Relaxed surfaces of La5Bi3 (P63/mcm)

Miller indices refer to the conventional cell with roughly a = 9.7 Å, c = 6.8 Å. A slab's termination, or an adsorbate's site, needn't be the most stable one. Unless it was free, the lattice is the bulk crystal's, which may come from another functional.

A (0001) slab (12 Bi and 20 La atoms, net moment 12.6 μB), relaxed in r2SCAN:
32
Lattice="9.7345 0 0 -4.8672 8.4303 0 0 0 29.1467" pbc="T T F"
La 4.867 2.81 7.912
Bi 5.933 0.043 9.392
Bi 1.938 3.271 9.392
Bi 6.731 5.117 9.392
La -1.198 2.116 9.68
La 3.634 6.335 9.68
La -2.436 8.41 9.68
La 0 5.62 10.942
La 4.867 2.81 11.235
La 7.265 0.012 12.879
La 1.245 2.133 12.879
Bi -1.841 3.277 12.893
Bi 2.95 5.198 12.893
La 6.092 6.286 12.879
Bi -1.109 8.386 12.893
La 4.867 2.81 14.535
La 0 5.62 14.612
Bi 5.976 0.044 16.254
La -1.224 2.145 16.267
Bi 1.917 3.233 16.254
Bi 6.708 5.153 16.254
La 3.622 6.298 16.267
La -2.398 8.418 16.267
La 0 5.62 17.911
La 4.867 2.81 18.205
La 7.303 0.02 19.467
La 1.234 2.096 19.467
La 6.065 6.314 19.467
Bi -1.864 3.314 19.755
Bi 2.929 5.16 19.755
Bi -1.066 8.387 19.755
La 0 5.62 21.235

A (0001) slab (12 Bi and 20 La atoms, net moment 12.7 μB), relaxed in r2SCAN with the first 16 atoms held:
32
Lattice="9.7345 0 0 -4.8672 8.4303 0 0 0 27.4584" pbc="T T F"
La 2.459 0 11.197
Bi 5.997 0 11.197
La -1.23 2.13 11.197
Bi 1.869 3.237 11.197
Bi -2.999 5.194 11.197
La 3.638 6.301 11.197
La 4.867 2.81 12.885
La 0 5.62 12.885
Bi 3.737 0 14.573
La 7.275 0 14.573
La 1.23 2.13 14.573
Bi -1.869 3.237 14.573
Bi 2.999 5.194 14.573
La -3.638 6.301 14.573
La 4.867 2.81 16.262
La 0 5.62 16.262
Bi 3.743 0 7.845
Bi -1.871 3.242 7.845
Bi 2.996 5.189 7.845
La 7.292 0 7.924
La 1.221 2.116 7.924
La -3.646 6.315 7.924
La 4.867 2.81 9.312
La 0 5.62 9.312
La 2.416 0 17.798
La -1.208 2.093 17.798
La 3.659 6.338 17.798
Bi 5.917 0 18.106
Bi 1.909 3.306 18.106
Bi -2.959 5.125 18.106
La 4.867 2.81 19.596
La 0 5.62 19.596
